Relaxed structures: Fm-3m BaS(100) on P63/mmc BaAgP(10-10)

2 cells of BaS(100) on 1 of BaAgP(10-10), with [011] along [1-210]; the film is strained by −0.7% and −1.9% in the plane and +0.7% along its normal. The learned potential PET-MAD placed the film on the substrate, for up to three pairs of terminations. DFT then relaxed up to 6 Å on each side of the interface, with the rest of the substrate held and the rest of the film rigid, and the same atoms of each slab alone.

The interface (12 Ag, 24 Ba, 12 P and 12 S atoms), relaxed in r2SCAN+rVV10:
60
Lattice="4.4837 0 0 0 8.8647 0 0 0 56" pbc="T T F"
Ag 2.243 6.646 6.916
P 0.002 6.645 7.881
Ba 2.246 0.033 9.197
Ba 2.241 4.402 9.198
P 0 2.22 10.422
Ag 4.482 6.648 10.456
P 2.24 6.653 11.725
Ag 2.246 2.215 11.773
Ba 0 0 13.051
Ba 0 4.432 13.051
P 2.242 2.216 14.346
Ag 2.242 6.649 14.346
Ag 0 2.216 15.64
P 0 6.649 15.64
Ba 2.242 0 16.934
Ba 2.242 4.432 16.934
P 0 2.216 18.229
Ag 0 6.649 18.229
Ag 2.242 2.216 19.523
P 2.242 6.649 19.523
Ba 0 0 20.817
Ba 0 4.432 20.817
P 2.242 2.216 22.112
Ag 2.242 6.649 22.112
Ag 0 2.216 23.406
P 0 6.649 23.406
Ba 2.242 0 24.7
Ba 2.242 4.432 24.7
P 0 2.216 26.021
Ag 0.001 6.649 25.984
Ag 2.242 2.213 27.29
P 2.242 6.648 27.32
Ba 0 4.475 28.563
Ba 4.483 8.816 28.571
P 2.242 2.214 29.853
Ag 0.001 2.22 30.936
S 4.481 6.662 32.826
Ba 2.239 0.055 32.977
Ba 2.239 4.403 32.975
S 4.481 2.231 33.407
S 2.239 4.464 36.231
Ba 4.481 6.659 36.171
S 2.239 8.855 36.232
Ba 4.481 2.227 36.363
Ba 2.238 0.009 39.475
S 4.48 2.225 39.475
Ba 2.238 4.441 39.475
S 4.48 6.657 39.475
S 2.238 0.009 42.692
Ba 4.48 2.225 42.692
S 2.238 4.441 42.692
Ba 4.48 6.657 42.692
Ba 2.242 0.013 45.913
S 4.483 2.231 45.922
Ba 2.242 4.446 45.913
S 4.483 6.663 45.922
S 2.241 0.01 49.061
Ba 0 2.225 49.075
S 2.241 4.443 49.061
Ba 0 6.658 49.075

The strained slab of Fm-3m BaS(100) alone (12 Ba and 12 S atoms), relaxed in r2SCAN+rVV10:
24
Lattice="4.4837 0 0 0 8.8647 0 0 0 30.24" pbc="T T F"
Ba 2.242 0.003 7.128
S 4.483 2.219 7.141
Ba 2.243 4.435 7.128
S 4.482 6.652 7.14
S 2.237 0.004 10.283
Ba 4.48 2.219 10.289
S 2.238 4.438 10.282
Ba 4.482 6.651 10.287
Ba 2.237 0.001 13.513
S 4.479 2.217 13.513
Ba 2.237 4.433 13.513
S 4.479 6.649 13.513
S 2.237 0.001 16.73
Ba 4.479 2.217 16.73
S 2.237 4.433 16.73
Ba 4.479 6.649 16.73
Ba 2.241 0.005 19.951
S 4.481 2.223 19.96
Ba 2.241 4.438 19.951
S 4.481 6.656 19.96
S 2.24 0.003 23.098
Ba 4.483 2.217 23.112
S 2.24 4.435 23.098
Ba 4.483 6.65 23.112
